Relaxed surfaces of CuS (Cmcm)

Miller indices refer to the conventional cell with roughly a = 3.8 Å, b = 6.6 Å, c = 16.2 Å. A slab's termination, or an adsorbate's site, needn't be the most stable one. Unless it was free, the lattice is the bulk crystal's, which may come from another functional.

A (001) slab (6 Cu and 6 S atoms), relaxed in RPBE:
12
Lattice="3.8531 0 0 1.9264 3.337 0 0 0 28.7513" pbc="T T F"
Cu 2.573 1.101 7.01
S 2.573 3.326 7.152
Cu 2.574 3.327 9.535
S 4.5 2.215 10.252
Cu 4.502 2.215 12.508
S 2.575 1.102 13.289
S 2.576 1.102 15.419
Cu 2.575 3.327 16.2
S 2.574 3.326 18.455
Cu 4.501 2.214 19.172
S 4.5 2.216 21.556
Cu 2.573 1.103 21.697

A (001) slab with H added as an adsorbate (18 Cu, 1 H and 18 S atoms), relaxed in RPBE with the first 18 atoms held:
37
Lattice="5.7795 3.337 0 -0.0003 6.674 0 0 0 28.7513" pbc="T T F"
Cu 0.646 4.438 5.76
Cu 4.499 4.438 5.76
Cu 2.572 7.775 5.76
S 2.573 3.326 5.902
S 0.646 6.663 5.902
S 4.499 6.663 5.902
Cu 2.574 3.327 8.285
Cu 0.647 6.664 8.285
Cu 4.5 6.664 8.285
S 0.647 2.215 9.002
S 2.573 5.552 9.002
S 4.5 8.889 9.002
Cu 0.648 2.215 11.258
Cu 2.575 5.552 11.258
Cu 4.501 8.889 11.258
S 0.648 4.439 12.039
S 4.502 4.439 12.039
S 2.575 7.776 12.039
S 0.647 4.44 14.165
S 4.502 4.438 14.165
S 2.576 7.777 14.165
Cu 2.574 3.328 14.953
Cu 0.65 6.665 14.953
Cu 4.501 6.662 14.953
S 2.55 3.342 17.229
S 4.501 6.635 17.229
S 0.674 6.678 17.229
Cu 4.501 8.889 17.285
Cu 0.649 2.215 17.98
Cu 2.575 5.551 17.98
S 0.648 2.213 20.349
S 2.575 5.55 20.349
Cu 0.679 4.42 20.628
Cu 4.502 4.471 20.632
Cu 2.545 7.757 20.629
S 4.502 8.885 21.038
H 4.503 8.88 22.396

A (001) slab with H added as an adsorbate (18 Cu, 1 H and 18 S atoms), relaxed in RPBE with the first 18 atoms held:
37
Lattice="5.7795 3.337 0 -0.0003 6.674 0 0 0 28.7513" pbc="T T F"
Cu 0.646 4.438 5.76
Cu 4.499 4.438 5.76
Cu 2.572 7.775 5.76
S 2.573 3.326 5.902
S 0.646 6.663 5.902
S 4.499 6.663 5.902
Cu 2.574 3.327 8.285
Cu 0.647 6.664 8.285
Cu 4.5 6.664 8.285
S 0.647 2.215 9.002
S 2.573 5.552 9.002
S 4.5 8.889 9.002
Cu 0.648 2.215 11.258
Cu 2.575 5.552 11.258
Cu 4.501 8.889 11.258
S 0.648 4.439 12.039
S 4.502 4.439 12.039
S 2.575 7.776 12.039
S 4.501 4.424 14.164
S 0.647 4.451 14.172
S 2.576 7.788 14.172
Cu 4.501 6.675 14.876
Cu 2.579 3.335 14.966
Cu 0.645 6.672 14.966
S 2.537 3.423 17.229
S 4.502 6.406 17.153
S 0.688 6.76 17.229
H 4.503 7.71 17.592
Cu 0.75 2.236 18.098
Cu 2.475 5.573 18.099
Cu 4.502 3.074 18.318
S 0.656 2.488 20.423
S 2.57 5.825 20.425
S 4.503 9.161 20.539
Cu 0.654 4.708 20.582
Cu 4.503 4.729 20.617
Cu 2.572 8.045 20.583

A (001) slab (18 Cu and 18 S atoms), relaxed in RPBE with the first 18 atoms held:
36
Lattice="5.7795 3.337 0 -0.0003 6.674 0 0 0 28.7513" pbc="T T F"
Cu 0.646 4.438 5.76
Cu 4.499 4.438 5.76
Cu 2.572 7.775 5.76
S 2.573 3.326 5.902
S 0.646 6.663 5.902
S 4.499 6.663 5.902
Cu 2.574 3.327 8.285
Cu 0.647 6.664 8.285
Cu 4.5 6.664 8.285
S 0.647 2.215 9.002
S 2.573 5.552 9.002
S 4.5 8.889 9.002
Cu 0.648 2.215 11.258
Cu 2.575 5.552 11.258
Cu 4.501 8.889 11.258
S 0.648 4.439 12.039
S 4.502 4.439 12.039
S 2.575 7.776 12.039
S 0.646 4.441 14.165
S 4.502 4.437 14.165
S 2.577 7.778 14.165
Cu 2.571 3.329 14.946
Cu 0.652 6.666 14.946
Cu 4.501 6.66 14.946
S 2.556 3.339 17.22
S 4.502 6.642 17.22
S 0.668 6.676 17.22
Cu 4.501 8.889 17.402
Cu 0.649 2.215 17.939
Cu 2.575 5.552 17.939
S 0.649 2.215 20.298
S 2.576 5.552 20.298
Cu 4.502 4.395 20.627
Cu 0.61 4.462 20.628
Cu 2.614 7.799 20.628
S 4.502 8.889 21.08
